Relaxed structures: GaP0.375Sb0.625/AlAs0.3125P0.625Sb0.0625 on GaAs(001)

Each layer is strained to the substrate's lattice, and an alloy is one quasirandom cell.

A superlattice of the two layers (Al24As7Ga24P26Sb15), relaxed in r2SCAN:
96
Lattice="7.9917 0 0 0 7.9917 0 0 0 34.5427" pbc="T T T"
Ga 3.861 0.025 0.766
Ga 3.838 3.967 0.82
Ga 0.159 7.982 0.815
Ga 0.172 4.001 0.865
P 2.03 0.012 2.277
Sb 5.983 0.016 2.265
P 2.026 3.98 2.329
Sb 5.98 3.978 2.287
Ga 2.088 6.002 3.621
Ga 2.013 1.988 3.703
Ga 5.85 5.998 3.848
Ga 5.994 1.992 3.921
P 0.043 1.991 5.154
P 3.957 1.992 5.152
Sb 0.028 5.998 5.246
P 3.92 5.998 5.154
Ga 3.959 0.001 6.49
Ga 3.959 3.994 6.485
Ga 0.012 0.19 6.665
Ga 0.013 3.804 6.656
Sb 2.044 0.066 8.221
Sb 5.931 0.06 8.212
Sb 2.043 3.93 8.221
Sb 5.932 3.936 8.212
Ga 1.99 5.995 9.733
Ga 6.01 5.996 9.786
Ga 2.151 1.997 9.925
Ga 5.812 1.996 9.963
Sb 0.019 1.995 11.41
P 3.947 1.992 11.417
Sb 0.044 6.002 11.414
Sb 3.966 6.001 11.381
Ga 3.886 0.149 12.894
Ga 3.891 3.849 12.865
Ga 0.146 3.993 13.044
Ga 0.154 0.008 13.067
P 2.076 0.051 14.432
P 2.078 3.953 14.383
Sb 5.957 0.054 14.478
Sb 5.955 3.947 14.453
Ga 2.14 5.972 15.684
Ga 2.031 2.033 15.844
Ga 5.785 5.987 16.001
Ga 6.003 2.013 16.165
P 0.107 2.044 17.336
Sb 0.061 5.972 17.262
P 3.863 5.964 17.338
P 3.919 2.027 17.352
Al 3.851 0.001 18.615
Al 0.16 0.14 18.715
Al 3.908 3.99 18.742
Al 0.084 3.88 18.844
Sb 5.976 0.007 20.132
As 2.035 0.015 20.245
P 2.023 3.977 20.22
As 5.97 3.975 20.152
Al 2.028 2.053 21.625
Al 2.002 5.934 21.6
Al 5.97 2.082 21.699
Al 5.998 5.897 21.676
P 0.023 2.025 22.96
P 3.977 2.026 23.008
P 0.025 5.962 22.976
P 3.978 5.963 22.98
Al 0.046 0.008 24.274
Al 3.954 0 24.29
Al 0.015 3.984 24.335
Al 3.986 3.994 24.351
P 1.997 0.014 25.665
As 6 0.014 25.667
P 1.997 3.981 25.663
P 6 3.98 25.665
Al 2 2.017 27.026
Al 5.997 5.943 27.013
Al 1.998 5.977 26.959
Al 5.997 2.047 27.079
P 0.024 2.034 28.396
P 3.977 2.034 28.396
As 0.023 5.959 28.401
As 3.977 5.96 28.405
Al 0.083 0.045 29.709
Al 3.918 0.049 29.716
Al 3.956 3.949 29.848
Al 0.045 3.952 29.843
As 1.996 0.01 31.205
P 1.996 3.981 31.212
Sb 6.001 0.006 31.278
As 6.001 3.98 31.267
Al 1.983 2.041 32.595
Al 2.003 5.944 32.585
Al 6.011 2.094 32.819
Al 5.999 5.888 32.806
P 0.086 2.025 34.049
P 3.915 2.025 33.989
P 0.089 5.962 34.027
P 3.92 5.962 34.02
